Relaxed point defects in BaKInPtTe4 (I4/mcm)

Each is one defect in a periodic cell, named by the atoms that it adds and removes. Nearby atoms may have rearranged, and its site needn't be the most stable one. Unless it was free, the lattice is the bulk crystal's, which may come from another functional.

Pt in place of one In atom (Ba6In5K6Pt7Te24, charge -1), relaxed in r2SCAN:
48
Lattice="4.1346 4.1346 7.7479 -8.2693 8.2693 0 -12.4039 -4.1346 7.7479" pbc="T T T"
Te -6.843 5.515 1.823
Te -1.001 2.749 1.876
Te -5.428 1.46 1.976
Te -11.027 6.884 1.987
In -8.182 4.164 3.846
Ba -8.272 0.013 3.882
Ba -3.761 4.143 3.894
Pt -0.021 4.126 3.893
Ba -8.259 8.359 3.889
In -4.139 0.009 3.972
Te -11.022 1.415 5.802
Te -15.188 2.763 5.844
Te -9.72 -2.776 5.869
Te -6.838 2.803 5.875
Te 1.015 2.754 5.896
Te -9.606 5.495 5.856
Te -1 5.527 5.9
Te -13.83 6.898 5.935
Te -5.421 6.872 5.869
Te -2.766 1.326 6.005
Pt -12.372 0.011 7.651
Pt -16.564 4.132 7.699
Pt -8.262 4.121 7.723
K -12.406 4.184 7.727
Pt -4.096 8.269 7.723
K -4.254 12.293 7.707
K -16.449 0.03 7.777
K -8.39 0.039 7.755
Pt -4.204 -0.02 7.808
K -4.005 4.189 7.759
K -8.242 8.206 7.774
Pt 0.033 4.161 7.898
Te -15.164 2.802 9.539
Te -17.931 5.466 9.543
Te -2.808 1.351 9.642
Te -6.929 2.726 9.575
Te -9.649 5.474 9.584
Te -13.876 6.886 9.645
Te -5.45 6.908 9.603
Te -11.373 1.385 9.653
Ba -8.592 -0.025 11.601
In -16.544 4.132 11.566
Ba -12.413 4.05 11.619
In -8.263 4.108 11.591
In -12.499 8.249 11.627
Ba -8.281 8.258 11.618
Te -9.626 2.753 13.604
Te -15.211 5.515 13.589

Pt in place of one In atom (Ba6In5K6Pt7Te24, charge -2, atomic moments summing to 0.6 μB), relaxed in r2SCAN:
48
Lattice="4.1346 4.1346 7.7479 -8.2693 8.2693 0 -12.4039 -4.1346 7.7479" pbc="T T T"
Te -1.147 2.792 1.85
Te -6.844 5.525 1.809
Te -5.45 1.431 1.996
Te -11.025 6.886 1.999
In -8.171 4.185 3.84
Ba -8.269 0.023 3.885
Ba -3.733 4.134 3.89
Pt -0.055 4.113 3.891
Ba -8.262 8.5 3.875
In -4.133 0.002 3.985
Te -11.016 1.413 5.793
Te -15.185 2.744 5.848
Te -9.721 -2.773 5.861
Te -6.835 2.817 5.875
Te 1.141 2.801 5.902
Te -9.588 5.518 5.85
Te -1.141 5.467 5.92
Te -13.827 6.885 5.95
Te -5.441 6.892 5.852
Te -2.766 1.327 6.021
Pt -12.38 0.016 7.673
Pt -16.564 4.131 7.689
K -12.369 4.143 7.742
Pt -8.244 4.149 7.723
K -4.003 4.21 7.749
Pt -4.097 8.275 7.712
K -4.263 12.311 7.72
K -16.479 -0.028 7.774
K -8.384 0.066 7.768
Pt -12.468 8.234 7.821
K -8.204 8.247 7.762
Pt 0.013 4.139 7.88
Te -15.165 2.79 9.524
Te -17.943 5.467 9.53
Te -11.242 1.331 9.646
Te -6.903 2.757 9.576
Te -9.644 5.494 9.582
Te -5.447 6.921 9.602
Te -2.804 1.34 9.654
Te -13.873 6.865 9.656
Ba -8.644 -0.025 11.615
Ba -12.414 3.897 11.629
In -16.541 4.135 11.553
In -8.27 4.114 11.588
In -12.498 8.226 11.633
Ba -8.267 8.263 11.621
Te -9.634 2.765 13.6
Te -15.195 5.505 13.578

In in place of one Te atom (Ba6In7K6Pt6Te23, charge +1), relaxed in r2SCAN:
48
Lattice="4.1346 4.1346 7.7479 -8.2693 8.2693 0 -12.4039 -4.1346 7.7479" pbc="T T T"
Te -1.151 2.975 1.87
Te -6.889 5.517 1.861
Te -11.006 6.935 1.908
In -8.277 4.127 3.832
In -4.104 0.033 3.912
Ba -4.098 4.153 3.896
Ba -8.258 8.295 3.903
Te -11.061 1.346 5.707
Te -6.927 2.75 5.844
Te -9.61 -2.754 5.928
Te -2.742 1.392 5.926
Te -15.166 2.803 5.933
Te -9.657 5.464 5.85
Te -13.76 6.915 5.881
Te -5.478 6.923 5.883
Te 1.404 2.707 6.018
Te -1.414 5.53 6.009
Pt -12.465 -0.06 7.436
K -8.145 -0.063 7.663
Pt -8.366 4.027 7.702
K -12.471 4.249 7.662
K -12.409 -4.051 7.812
K -16.449 -0.01 7.801
Pt -4.127 0.008 7.757
K -4.216 4.101 7.765
Pt -16.48 4.207 7.781
Pt 0.031 4.161 7.82
K -8.313 8.187 7.769
Pt -4.137 8.269 7.767
In -11.286 1.089 9.384
Te -7.016 2.633 9.542
Te -9.772 5.365 9.541
Te -2.764 1.373 9.599
Te -15.107 2.817 9.626
Te -1.337 5.529 9.65
Te -17.861 5.588 9.634
Te -13.75 6.926 9.627
Te -5.527 6.885 9.587
In -8.345 4.047 11.542
Ba -4.143 4.115 11.575
In -16.497 4.179 11.65
In -12.382 8.298 11.639
Ba -8.288 8.26 11.578
Ba -8.166 -0.071 11.74
Ba -12.476 4.232 11.736
In -12.219 0.17 11.884
Te -9.796 2.612 13.444
Te -15.156 5.512 13.707

In in place of one Te atom (Ba6In7K6Pt6Te23, charge +3), loosely relaxed in r2SCAN:
48
Lattice="4.1346 4.1346 7.7479 -8.2693 8.2693 0 -12.4039 -4.1346 7.7479" pbc="T T T"
K -4.112 4.214 0.097
K -8.182 8.289 0.099
Te -6.984 5.421 1.919
In -4.043 0.094 3.827
Ba -12.446 4.231 3.848
Ba -8.17 -0.035 3.85
In -8.359 4.047 3.896
Ba -4.183 4.174 3.89
Ba -8.241 8.201 3.902
In -4.177 8.234 3.966
In -0.162 3.962 4.098
Te -10.97 1.441 5.547
Te -13.685 6.985 5.813
Te -9.631 -2.785 5.913
Te -2.699 1.43 5.872
Te -6.967 2.675 5.907
Te -15.209 2.778 5.919
Te 1.477 2.83 5.95
Te -9.729 5.424 5.917
Te -1.314 5.601 5.94
Te -5.56 6.84 5.953
K -8.062 -0.388 7.679
Pt -4.082 0.046 7.717
Pt -12.084 0.307 7.652
Pt -8.528 3.858 7.717
K -12.795 4.324 7.683
K -4.135 4.112 7.754
Pt -16.54 4.152 7.797
Pt 0.081 4.22 7.751
Pt -4.224 8.176 7.832
K -8.294 8.267 7.755
In -10.327 2.058 8.69
Te -13.473 -1.072 9.474
Te -2.742 1.391 9.57
Te -7.191 2.457 9.575
Te -9.944 5.176 9.577
Te -1.319 5.559 9.588
Te -5.607 6.794 9.65
Te -13.7 6.977 9.614
Te -6.843 11.093 9.589
Te -15.185 2.803 9.674
Te -17.888 5.507 9.678
In -8.37 4.011 11.591
In -12.344 8.338 11.638
Ba -8.11 -0.195 11.803
Ba -12.574 4.278 11.8
Te -15.235 5.423 13.787
Te -9.502 2.892 13.857

In in place of one Te atom (Ba6In7K6Pt6Te23, charge -1), relaxed in r2SCAN:
48
Lattice="4.1346 4.1346 7.7479 -8.2693 8.2693 0 -12.4039 -4.1346 7.7479" pbc="T T T"
K -0.066 0.061 0.052
Te -6.834 5.51 1.838
Te -1.199 2.843 1.948
Te -11.028 6.885 1.958
In -8.204 4.166 3.847
In -4.13 0.043 3.908
Ba -12.382 4.093 3.883
Ba -3.974 4.115 3.858
Ba -8.263 8.359 3.898
Te -9.639 -2.765 5.914
Te -11.057 1.32 5.853
Te -2.76 1.373 5.947
Te -15.122 2.784 5.913
Te -6.89 2.781 5.877
Te -1.305 5.403 5.901
Te -9.606 5.52 5.851
Te -5.458 6.883 5.896
Te -13.861 7.003 5.889
Te 1.405 2.621 6.057
Pt -12.417 -0.202 7.576
K -16.351 -0.138 7.741
Pt -8.284 4.126 7.727
K -4.121 4.154 7.736
K -12.434 4.552 7.667
K -8.385 0.018 7.76
Pt -4.181 0.041 7.773
Pt 0.025 4.081 7.823
Pt -16.505 4.161 7.758
K -8.267 8.209 7.777
Pt -4.091 8.255 7.757
In -11.763 1.694 9.214
Te -2.767 1.371 9.621
Te -6.951 2.712 9.556
Te -15.142 2.784 9.59
Te -17.87 5.518 9.625
Te -9.624 5.497 9.608
Te -1.348 5.512 9.62
Te -5.477 6.916 9.611
Te -13.809 6.971 9.656
In -16.501 4.123 11.641
In -8.292 4.054 11.622
Ba -4.177 4.171 11.609
Ba -8.251 -0.103 11.721
In -11.874 0.183 11.665
Ba -12.397 4.128 11.654
In -12.381 8.284 11.66
Te -9.774 2.532 13.388
Te -15.118 5.471 13.666

In in place of one Te atom (Ba6In7K6Pt6Te23, charge +2, atomic moments summing to 0.6 μB), loosely relaxed in r2SCAN:
48
Lattice="4.1346 4.1346 7.7479 -8.2693 8.2693 0 -12.4039 -4.1346 7.7479" pbc="T T T"
K -4.091 4.149 0.099
K -8.243 8.3 0.101
Te -6.957 5.452 1.928
In -4.075 0.057 3.824
In -8.328 4.083 3.905
Ba -4.064 4.149 3.873
Ba -8.26 8.337 3.876
In -4.144 8.266 3.957
Te -10.977 1.434 5.578
Te -13.728 6.946 5.816
Te -9.634 -2.783 5.907
Te -2.746 1.382 5.896
Te -6.985 2.669 5.915
Te -15.205 2.767 5.912
Te 1.439 2.843 5.889
Te -9.744 5.407 5.922
Te -1.275 5.552 5.883
Te -5.537 6.871 5.934
Pt -12.12 0.266 7.618
K -8.118 -0.324 7.664
Pt -4.127 0.003 7.726
Pt -8.622 3.772 7.733
K -4.179 4.099 7.748
Pt 0.068 4.191 7.726
K -12.742 4.271 7.667
Pt -16.531 4.157 7.783
K -8.313 8.216 7.752
Pt -4.199 8.202 7.825
In -10.481 1.904 9.052
Te -13.386 -0.989 9.595
Te -2.778 1.36 9.574
Te -7.248 2.432 9.58
Te -9.978 5.133 9.579
Te -1.326 5.541 9.571
Te -5.58 6.824 9.649
Te -13.75 6.927 9.62
Te -6.854 11.076 9.577
Te -15.178 2.806 9.655
Te -17.87 5.519 9.659
In -12.021 0.362 11.598
In -8.382 4.014 11.616
Ba -4.056 4.103 11.595
In -12.384 8.294 11.631
Ba -8.312 8.343 11.593
Ba -8.137 -0.173 11.831
Ba -12.567 4.256 11.82
Te -9.563 2.835 13.822
Te -15.208 5.449 13.788

In in place of one K atom (Ba6In7K5Pt6Te24, charge +2), relaxed in r2SCAN:
48
Lattice="4.1346 4.1346 7.7479 -8.2693 8.2693 0 -12.4039 -4.1346 7.7479" pbc="T T T"
Te -1.305 3.024 1.848
Te -6.993 5.465 1.831
Ba -8.202 8.178 3.707
In -4.136 0.055 3.886
Ba -12.398 4.075 3.905
In -8.279 4.064 3.871
Ba -4.223 4.182 3.897
In -4.142 8.26 3.867
Te -2.684 1.38 5.844
Te -9.587 -2.837 5.907
Te -10.927 1.392 5.883
Te -6.904 2.698 5.888
Te 1.385 2.716 5.935
Te -15.128 2.763 5.875
Te -9.639 5.423 5.894
Te -1.396 5.546 5.895
Te -13.69 6.893 5.88
Te -5.548 6.879 5.861
K -16.68 0.171 7.75
Pt -8.285 4.032 7.748
K -4.226 4.113 7.75
Pt -0.139 4.08 7.749
K -8.297 8.09 7.709
Pt -4.196 8.209 7.745
Pt -12.307 8.275 7.707
K -8.229 -0.11 7.77
Pt -12.272 0.155 7.805
Pt -16.494 4.081 7.753
K -12.406 4.114 7.755
In 2.365 4.947 7.763
Te -2.674 1.366 9.552
Te -15.134 2.747 9.633
Te -6.878 2.663 9.578
Te -17.901 5.449 9.567
Te -9.623 5.416 9.614
Te -1.396 5.529 9.599
Te -5.539 6.843 9.616
Te -13.69 6.933 9.566
Te -6.924 11.014 9.581
Te -10.894 1.44 9.691
In -8.065 4.177 11.539
Ba -4.091 4.052 11.632
Ba -12.462 4.24 11.601
In -12.329 8.3 11.597
Ba -8.121 -0.072 11.716
In -12.256 0.139 11.718
Te -15.25 5.479 13.671
Te -9.561 3.027 13.756

In in place of one K atom (Ba6In7K5Pt6Te24, charge +1, atomic moments summing to 0.6 μB), relaxed in r2SCAN:
48
Lattice="4.1346 4.1346 7.7479 -8.2693 8.2693 0 -12.4039 -4.1346 7.7479" pbc="T T T"
Te -1.354 2.945 1.832
Te -6.947 5.467 1.831
Ba -8.231 8.195 3.669
Ba -8.246 -0.041 3.895
In -4.133 0.002 3.892
In -8.26 4.086 3.867
Ba -4.18 4.164 3.897
Te 1.334 2.672 5.849
Te -9.616 -2.787 5.929
Te -10.97 1.402 5.883
Te -2.726 1.354 5.869
Te -6.895 2.729 5.897
Te -15.161 2.785 5.894
Te -9.638 5.447 5.873
Te -1.333 5.526 5.914
Te -13.746 6.897 5.9
Te -5.528 6.885 5.863
Pt -8.277 4.084 7.745
K -4.172 4.128 7.75
Pt 0.022 4.1 7.738
In 2.819 4.645 7.718
K -8.289 8.129 7.692
Pt -4.171 8.225 7.747
Pt -12.369 8.274 7.737
K -8.257 -0.041 7.792
K -16.622 0.126 7.758
Pt -12.342 0.127 7.771
Pt -16.517 4.125 7.769
K -12.415 4.153 7.758
Te -10.953 1.436 9.643
Te -2.725 1.368 9.574
Te -6.891 2.72 9.597
Te -15.147 2.774 9.633
Te -17.905 5.488 9.6
Te -9.636 5.459 9.601
Te -1.316 5.502 9.583
Te -13.747 6.938 9.606
Te -5.512 6.852 9.613
Te -6.945 10.939 9.61
In -12.325 0.102 11.645
In -16.539 4.15 11.63
Ba -12.452 4.228 11.611
In -8.152 4.177 11.575
Ba -8.286 8.212 11.645
In -12.38 8.316 11.625
Ba -8.176 -0.018 11.756
Te -9.621 2.969 13.697
Te -15.224 5.505 13.677

In in place of one Ba atom (Ba5In7K6Pt6Te24, charge +1), relaxed in r2SCAN:
48
Lattice="4.1346 4.1346 7.7479 -8.2693 8.2693 0 -12.4039 -4.1346 7.7479" pbc="T T T"
K 0.027 0.056 0.161
Te -1.345 2.763 1.892
Te -7.002 5.567 1.953
In -8.992 7.639 3.803
In -4.332 0.025 3.864
In -8.241 3.968 3.866
In 0.047 4.049 3.918
Ba -4.086 4.195 3.88
In -4.212 8.32 3.877
Te -2.713 1.27 5.761
Te -9.666 5.363 5.844
Te -9.605 -2.783 5.87
Te -11.038 1.354 5.928
Te -6.835 2.718 5.909
Te -15.162 2.767 5.851
Te -1.34 5.507 5.893
Te -13.796 6.859 5.909
Te -5.443 6.922 5.935
Te 1.395 2.841 6.009
K -8.252 8.202 7.522
Pt -8.201 4.148 7.726
K -4.092 4.131 7.738
Pt -16.489 4.158 7.737
Pt -12.314 8.226 7.68
Pt -12.399 -0.008 7.788
K -8.277 0.01 7.775
K -16.55 0.066 7.75
K -12.473 4.07 7.765
Pt 0.019 4.243 7.788
Pt -4.173 8.323 7.796
Te -2.729 1.371 9.519
Te -15.184 2.797 9.625
Te -6.913 2.777 9.605
Te -17.853 5.534 9.551
Te -9.615 5.472 9.559
Te -1.446 5.604 9.603
Te -5.54 6.865 9.59
Te -13.717 6.953 9.554
Te -7.091 10.987 9.628
Te -11.032 1.349 9.652
Ba -12.407 4.127 11.627
In -8.286 4.138 11.638
Ba -4.175 4.1 11.636
Ba -8.321 8.199 11.576
In -12.367 8.29 11.587
Ba -8.266 -0.005 11.675
Te -9.621 2.779 13.674
Te -15.208 5.521 13.675

In in place of one Pt atom (Ba6In7K6Pt5Te24, charge +1), relaxed in r2SCAN:
48
Lattice="4.1346 4.1346 7.7479 -8.2693 8.2693 0 -12.4039 -4.1346 7.7479" pbc="T T T"
Te -6.918 5.48 1.872
Te -1.481 2.642 2.015
In -4.117 0.017 3.849
In -8.281 4.111 3.897
Ba -4.187 4.146 3.905
In 0.001 4.128 3.877
Ba -8.26 8.191 3.916
In -4.156 8.249 3.873
Te -10.92 1.484 5.737
Te -9.629 -2.768 5.912
Te -2.774 1.358 5.893
Te 1.355 2.738 5.867
Te -15.156 2.779 5.911
Te -6.888 2.773 5.92
Te -9.623 5.499 5.918
Te -1.388 5.485 5.863
Te -13.753 6.917 5.87
Te -5.502 6.896 5.904
K -8.144 0.017 7.735
Pt -4.133 0.001 7.745
Pt -16.537 4.131 7.747
K -4.139 4.131 7.746
Pt -0.007 4.124 7.716
K -12.372 4.245 7.733
K -8.271 8.26 7.747
Pt -4.133 8.264 7.745
In -12.393 -0.016 7.753
Pt -8.259 4.135 7.773
K -0.111 8.24 7.756
K -4.169 12.286 7.756
Te -2.767 1.371 9.585
Te -15.179 2.76 9.585
Te -6.882 2.776 9.63
Te -17.919 5.488 9.579
Te -9.618 5.517 9.627
Te -1.376 5.484 9.573
Te -13.758 6.912 9.612
Te -5.49 6.909 9.6
Te -6.913 11.031 9.574
Te -10.922 1.472 9.748
Ba -8.195 -0.08 11.622
In -8.265 4.132 11.625
Ba -4.068 4.124 11.59
Ba -12.476 4.207 11.625
In -12.38 8.289 11.619
Ba -8.277 8.326 11.584
Te -9.742 2.644 13.499
Te -15.182 5.487 13.628

In in place of one Pt atom (Ba6In7K6Pt5Te24, charge -1), relaxed in r2SCAN:
48
Lattice="4.1346 4.1346 7.7479 -8.2693 8.2693 0 -12.4039 -4.1346 7.7479" pbc="T T T"
Te -6.894 5.518 1.866
Te -1.604 2.538 2.157
Ba -8.236 0.031 3.845
In -4.135 0.009 3.847
In -8.284 4.136 3.896
Ba -4.171 4.141 3.892
Ba -8.302 8.237 3.908
Te -10.801 1.609 5.586
Te 1.317 2.746 5.839
Te -1.396 5.47 5.836
Te -9.669 -2.713 5.878
Te -2.819 1.324 5.914
Te -15.209 2.816 5.93
Te -6.865 2.822 5.922
Te -9.618 5.522 5.93
Te -13.779 6.884 5.875
Te -5.488 6.932 5.916
K -8.182 0.106 7.746
K -12.341 4.112 7.736
K -4.128 4.132 7.745
Pt -0.035 4.111 7.695
K -8.28 8.256 7.749
Pt -4.108 8.31 7.743
K -4.244 12.334 7.745
In -11.743 -0.658 7.754
Pt -16.603 4.195 7.752
Pt -8.246 4.165 7.795
Pt -12.438 8.232 7.751
K 0.011 8.202 7.756
Te -2.797 1.345 9.581
Te -15.224 2.796 9.57
Te -17.971 5.541 9.62
Te -1.397 5.476 9.565
Te -13.804 6.875 9.617
Te -5.456 6.946 9.578
Te -6.955 11.005 9.567
Te -6.873 2.823 9.654
Te -9.608 5.516 9.658
Te -10.889 1.56 9.778
In -12.406 0.008 11.505
Ba -8.315 0.054 11.631
Ba -12.428 4.14 11.622
In -16.558 4.166 11.627
In -12.443 8.275 11.612
Ba -8.273 8.294 11.593
In -8.274 4.137 11.741
Te -9.843 2.643 13.467
Te -15.161 5.54 13.616

In in place of one Pt atom (Ba6In7K6Pt5Te24, charge -2, atomic moments summing to 0.6 μB), loosely relaxed in r2SCAN:
48
Lattice="4.1346 4.1346 7.7479 -8.2693 8.2693 0 -12.4039 -4.1346 7.7479" pbc="T T T"
Te -6.886 5.516 1.868
Te -1.605 2.53 2.149
In -4.132 0.012 3.837
In -8.282 4.137 3.9
Ba -4.145 4.171 3.876
Ba -8.287 8.249 3.891
In -4.17 8.314 3.882
Te -10.798 1.621 5.585
Te -9.703 -2.685 5.819
Te 1.307 2.756 5.84
Te -1.401 5.477 5.81
Te -2.819 1.325 5.913
Te -15.196 2.806 5.924
Te -6.859 2.814 5.922
Te -9.631 5.533 5.916
Te -13.777 6.886 5.87
Te -5.501 6.932 5.925
K -12.36 4.114 7.743
K -4.12 4.132 7.745
Pt -0.037 4.116 7.712
Pt -16.6 4.192 7.747
K -8.283 8.266 7.747
Pt -4.107 8.309 7.746
K -4.239 12.326 7.749
In -11.734 -0.672 7.75
K -8.185 0.092 7.751
Pt -8.243 4.166 7.786
Pt -12.439 8.232 7.753
K 0.019 8.217 7.757
Te -2.79 1.342 9.583
Te -15.201 2.77 9.648
Te -17.98 5.546 9.608
Te -1.407 5.495 9.575
Te -13.808 6.872 9.618
Te -5.457 6.944 9.581
Te -6.929 10.984 9.598
Te -6.872 2.82 9.666
Te -9.599 5.51 9.652
Te -10.876 1.562 9.765
In -12.409 0.017 11.489
Ba -8.323 0.053 11.634
Ba -12.438 4.125 11.621
Ba -4.119 4.147 11.597
In -12.439 8.266 11.621
Ba -8.281 8.287 11.596
In -8.272 4.131 11.753
Te -9.858 2.635 13.466
Te -15.153 5.539 13.62
